Relaxed structures from a DFT study of Sn on Zr's site in ZrN (Fm-3m)

They can include metastable forms and reference structures, such as a clean host or a free molecule. Learned potentials proposed many of the starting structures, and made any amorphous part.

A periodic cell (N64SnZr63), relaxed in PBEsol:
128
Lattice="0 9.1045 9.1045 9.1045 0 9.1045 9.1045 9.1045 0" pbc="T T T"
N 2.275 2.278 2.277
N 4.55 4.554 2.277
Zr 6.84 4.559 2.283
N 6.825 6.829 2.277
Zr 6.809 9.105 2.312
N 9.102 9.106 2.251
Zr 11.396 9.104 2.313
Zr 2.28 2.266 4.547
Zr 6.82 6.841 4.546
Zr 11.384 6.843 4.546
N 4.55 2.279 4.552
Zr 6.82 2.266 4.555
Zr -0.001 4.553 4.553
N 2.275 4.554 4.552
Zr 4.549 4.553 4.552
N 6.824 4.554 4.552
Zr 9.104 4.554 4.552
N 4.551 6.829 4.552
N 9.102 6.838 4.559
N 6.833 9.106 4.56
Zr 9.105 9.106 4.592
N 11.371 9.107 4.56
Zr 13.652 9.106 4.553
N 9.102 11.373 4.559
N 6.825 2.278 6.827
Zr 9.101 2.313 6.81
Zr 11.364 4.549 6.822
N 4.55 4.553 6.827
Zr 6.84 4.55 6.821
N 9.102 4.563 6.835
N 2.274 6.829 6.827
Zr 4.547 6.825 6.842
N 6.817 6.821 6.819
Zr 9.1 6.822 6.837
N 11.387 6.821 6.819
Zr 13.662 6.826 6.842
N 4.558 9.106 6.836
Zr 6.836 9.104 6.817
N 9.103 9.106 6.831
Zr 11.369 9.105 6.816
N 13.647 9.106 6.836
Zr 4.547 11.387 6.842
N 6.817 11.39 6.82
Zr 9.1 11.391 6.837
N 11.387 11.391 6.82
Zr 13.661 11.386 6.842
N 9.103 13.65 6.836
Zr 11.365 13.664 6.822
Zr 9.1 15.899 6.809
Sn 9.104 0 9.104
N 9.103 2.253 9.104
N 6.833 4.561 9.104
Zr 9.105 4.592 9.103
N 11.371 4.562 9.104
Zr 13.653 4.553 9.103
Zr 2.311 6.81 9.105
N 4.559 6.837 9.104
Zr 6.816 6.837 9.105
N 9.103 6.832 9.104
Zr 11.389 6.837 9.105
N 13.646 6.837 9.104
Zr 15.894 6.811 9.105
N 2.25 9.106 9.103
Zr 4.588 9.106 9.103
N 6.827 9.106 9.104
Zr 9.103 9.107 9.104
N 11.376 9.106 9.104
Zr 13.614 9.106 9.103
N 15.955 9.106 9.103
Zr 2.31 11.402 9.105
N 4.558 11.374 9.104
Zr 6.816 11.375 9.105
N 9.103 11.38 9.104
Zr 11.389 11.375 9.105
N 13.646 11.374 9.103
Zr 15.895 11.401 9.106
Zr 9.104 13.618 9.104
N 6.834 13.651 9.104
N 11.37 13.65 9.104
Zr 13.652 13.658 9.104
N 9.103 15.959 9.104
Zr 9.1 2.313 11.397
Zr 6.84 4.549 11.387
Zr 11.365 4.55 11.386
N 9.103 4.563 11.373
Zr 4.547 6.826 11.366
N 6.817 6.821 11.389
Zr 9.1 6.821 11.371
N 11.386 6.821 11.389
Zr 13.661 6.825 11.366
N 4.557 9.106 11.372
Zr 6.835 9.105 11.39
N 9.103 9.106 11.378
Zr 11.37 9.105 11.391
N 13.648 9.106 11.372
Zr 4.547 11.387 11.366
N 6.817 11.391 11.389
Zr 9.1 11.39 11.371
N 11.386 11.391 11.389
Zr 13.661 11.387 11.366
N 15.93 11.383 11.381
N 9.102 13.649 11.372
Zr 11.364 13.665 11.386
N 13.655 13.658 11.382
Zr 9.101 15.9 11.398
N 11.38 15.933 11.381
N 9.103 6.837 13.648
N 6.833 9.106 13.648
Zr 9.104 9.107 13.617
N 11.371 9.106 13.648
N 9.102 11.375 13.649
Zr 6.82 6.841 13.661
Zr 11.385 6.842 13.66
Zr 13.652 9.107 13.657
Zr 11.385 11.369 13.66
N 13.655 11.384 13.656
Zr 15.925 11.371 13.651
N 11.38 13.658 13.656
Zr 13.654 13.657 13.657
N 15.929 13.659 13.656
N 13.654 15.932 13.656
Zr 6.809 9.105 15.895
Zr 11.396 9.106 15.894
N 11.379 11.382 15.932
N 13.654 13.659 15.931
Zr 15.945 13.664 15.925
N 15.93 15.933 15.932
N 9.103 9.106 15.956
